Relaxed crystal structures

Mg2MoO4 (P4122), relaxed in r2SCAN+U:
{"group": "P4_122", "cell": {"a": 6.028, "c": 8.674}, "sites": [["Mg", "4a", 0, 0.2456, 0], ["Mg", "4c", 0.2453, 0.2453, 0.375], ["Mo", "4b", 0.5, 0.2466, 0], ["O", "8d", 0.0225, 0.2581, 0.7582], ["O", "8d", 0.2546, 0.4842, 0.9939]]}

MgMoO4 (P2/c), relaxed in r2SCAN+U:
{"group": "P2/c", "cell": {"a": 4.691, "b": 5.694, "c": 4.889, "beta": 90.04}, "sites": [["Mg", "2e", 0, 0.1764, 0.25], ["Mo", "2f", 0.5, 0.689, 0.25], ["O", "4g", 0.2437, 0.1217, 0.5977], ["O", "4g", 0.2838, 0.393, 0.0596]]}

Mg4Mo2O9 (C2/c), relaxed in r2SCAN+U:
{"group": "C2/c", "cell": {"a": 8.921, "b": 5.126, "c": 13.959, "beta": 90.92}, "sites": [["Mg", "8f", 0.1617, 0.0063, 0.4821], ["Mg", "8f", 0.1657, 0.0009, 0.6895], ["Mo", "8f", 0.0011, 0.4944, 0.644], ["O", "4e", 0, 0.7945, 0.25], ["O", "8f", 0.0233, 0.1686, 0.082], ["O", "8f", 0.1429, 0.3561, 0.2488], ["O", "8f", 0.1661, 0.3187, 0.5863], ["O", "8f", 0.1669, 0.3619, 0.9134]]}

MoO3 (P21/c), relaxed in r2SCAN+U:
{"group": "P2_1/c", "cell": {"a": 7.2, "b": 7.604, "c": 10.52, "beta": 132.03}, "sites": [["Mo", "4e", 0.0395, 0.0425, 0.2869], ["Mo", "4e", 0.46, 0.5338, 0.7085], ["O", "4e", 0.0223, 0.2393, 0.7288], ["O", "4e", 0.2071, 0.0152, 0.9975], ["O", "4e", 0.2135, 0.0532, 0.5041], ["O", "4e", 0.2844, 0.5357, 0.284], ["O", "4e", 0.2869, 0.5362, 0.7886], ["O", "4e", 0.4898, 0.7393, 0.207]]}

Mo9O26 (P2/c), relaxed in r2SCAN+U:
{"group": "P2/c", "cell": {"a": 14.616, "b": 4.058, "c": 16.973, "beta": 95.32}, "sites": [["Mo", "2e", 0, 0.0827, 0.25], ["Mo", "4g", 0.1108, 0.0818, 0.9555], ["Mo", "4g", 0.221, 0.0858, 0.6613], ["Mo", "4g", 0.3345, 0.0872, 0.3671], ["Mo", "4g", 0.4526, 0.0916, 0.5819], ["O", "2a", 0, 0, 0], ["O", "2e", 0, 0.5007, 0.25], ["O", "4g", 0.0598, -0.0028, 0.3539], ["O", "4g", 0.1149, 0.011, 0.7059], ["O", "4g", 0.1146, 0.5007, 0.9578], ["O", "4g", 0.1728, 0.0096, 0.561], ["O", "4g", 0.2282, 0.4945, 0.164], ["O", "4g", 0.234, 0.004, 0.4181], ["O", "4g", 0.2877, 0.0132, 0.2674], ["O", "4g", 0.3396, 0.4925, 0.8711], ["O", "4g", 0.347, 0.0106, 0.623], ["O", "4g", 0.4208, 0.0024, 0.4705], ["O", "4g", 0.4538, 0.4876, 0.0777], ["O", "4g", 0.4604, 0.0111, 0.8359]]}

Mo2O5 (I-4), relaxed in r2SCAN+U:
{"group": "I-4", "cell": {"a": 15.619, "c": 3.875}, "sites": [["Mo", "2a", 0, 0, 0], ["Mo", "2c", 0, 0.5, 0.25], ["Mo", "8g", 0.0854, 0.2273, -0.0014], ["Mo", "8g", 0.1374, 0.6818, 0.9986], ["O", "2b", 0, 0, 0.5], ["O", "8g", 0.0207, 0.7215, -0.0011], ["O", "8g", 0.0563, 0.1193, 0.0004], ["O", "8g", 0.0593, 0.4259, 0.4979], ["O", "8g", 0.108, 0.2538, 0.4994], ["O", "8g", 0.1545, 0.654, 0.5006], ["O", "8g", 0.1812, 0.7836, 1.002]]}

Mo4O11 (Pmc21), relaxed in r2SCAN+U:
{"group": "Pmc2_1", "cell": {"a": 5.52, "b": 13.681, "c": 24.67}, "sites": [["Mo", "2a", 0, 0.0268, 0], ["Mo", "2a", 0, 0.0595, 0.3522], ["Mo", "2a", 0, 0.1136, 0.7333], ["Mo", "2a", 0, 0.2086, 0.1155], ["Mo", "2a", 0, 0.2921, 0.6149], ["Mo", "2a", 0, 0.3887, 0.2319], ["Mo", "2a", 0, 0.4426, 0.8506], ["Mo", "2a", 0, 0.4719, 0.4982], ["Mo", "2b", 0.5, 0.0468, 0.1705], ["Mo", "2b", 0.5, 0.1368, 0.5555], ["Mo", "2b", 0.5, 0.1922, 0.9424], ["Mo", "2b", 0.5, 0.2219, 0.2919], ["Mo", "2b", 0.5, 0.2749, 0.7941], ["Mo", "2b", 0.5, 0.3113, 0.439], ["Mo", "2b", 0.5, 0.3685, 0.0602], ["Mo", "2b", 0.5, 0.4473, 0.6749], ["O", "2a", 0, 0.0337, 0.4228], ["O", "2a", 0, 0.0472, 0.8119], ["O", "2a", 0, 0.1164, 0.0512], ["O", "2a", 0, 0.2012, 0.6799], ["O", "2a", 0, 0.3023, 0.1786], ["O", "2a", 0, 0.3824, 0.5501], ["O", "2a", 0, 0.449, 0.3113], ["O", "2a", 0, 0.4643, 0.9214], ["O", "2b", 0.5, 0.0466, 0.6201], ["O", "2b", 0.5, 0.129, 0.2423], ["O", "2b", 0.5, 0.2071, 0.4808], ["O", "2b", 0.5, 0.22, 0.8721], ["O", "2b", 0.5, 0.2844, 0.3688], ["O", "2b", 0.5, 0.2985, 0.983], ["O", "2b", 0.5, 0.3589, 0.7401], ["O", "2b", 0.5, 0.4572, 0.1129], ["O", "4c", 0.2413, 0.3802, 0.4541], ["O", "4c", 0.2444, 0.372, 0.6455], ["O", "4c", 0.2443, 0.4646, 0.2117], ["O", "4c", 0.2446, 0.0468, 0.521], ["O", "4c", 0.2446, 0.1216, 0.9573], ["O", "4c", 0.2446, 0.215, 0.5833], ["O", "4c", 0.2462, 0.0394, 0.7142], ["O", "4c", 0.2479, 0.4565, 0.0184], ["O", "4c", 0.2502, 0.2024, 0.7758], ["O", "4c", 0.2542, 0.2942, 0.2716], ["O", "4c", 0.2564, 0.1203, 0.1483], ["O", "4c", 0.2566, 0.1292, 0.3369], ["O", "4c", 0.2567, 0.2938, 0.0813], ["O", "4c", 0.2574, 0.374, 0.8344]]}

MgMo2O7 (P21/c), relaxed in r2SCAN+U:
{"group": "P2_1/c", "cell": {"a": 8.144, "b": 5.707, "c": 15.042, "beta": 115.03}, "sites": [["Mg", "4e", 0.014, 0.1272, 0.41], ["Mo", "4e", 0.2465, 0.6263, 0.3634], ["Mo", "4e", 0.2919, 0.134, 0.1275], ["O", "4e", 0.1104, 0.6132, 0.2388], ["O", "4e", 0.1391, 0.1344, 0.5651], ["O", "4e", 0.1774, 0.6305, 0.5968], ["O", "4e", 0.1939, 0.1083, 0.9219], ["O", "4e", 0.1974, 0.6186, 0.9089], ["O", "4e", 0.3549, 0.1758, 0.2495], ["O", "4e", 0.4926, 0.6271, 0.3911]]}

Mg4Mo3O12 (Pnma), relaxed in r2SCAN+U:
{"group": "Pnma", "cell": {"a": 5.145, "b": 10.599, "c": 17.074}, "sites": [["Mg", "4c", 0.0766, 0.25, 0.2495], ["Mg", "4c", 0.2775, 0.25, 0.6969], ["Mg", "8d", 0.2379, 0.0709, 0.5264], ["Mo", "4c", 0.2736, 0.25, 0.0548], ["Mo", "8d", 0.2163, 0.0343, 0.8329], ["O", "4c", 0.0611, 0.25, 0.5052], ["O", "4c", 0.3356, 0.25, 0.156], ["O", "8d", 0.0229, 0.6245, 0.2764], ["O", "8d", 0.0434, 0.623, 0.1201], ["O", "8d", 0.0815, 0.1154, 0.0362], ["O", "8d", 0.0838, 0.0045, 0.4227], ["O", "8d", 0.1757, 0.6215, 0.7916]]}

Mg3MoO6 (R3), relaxed in r2SCAN+U:
{"group": "R3", "cell": {"a": 5.126, "c": 13.8}, "sites": [["Mg", "3a", 0, 0, 0], ["Mg", "3a", 0, 0, 0.2163], ["Mg", "3a", 0, 0, 0.5048], ["Mo", "3a", 0, 0, 0.7085], ["O", "9b", 0.0339, 0.334, 0.7736], ["O", "9b", 0.0454, 0.6734, 0.2798]]}
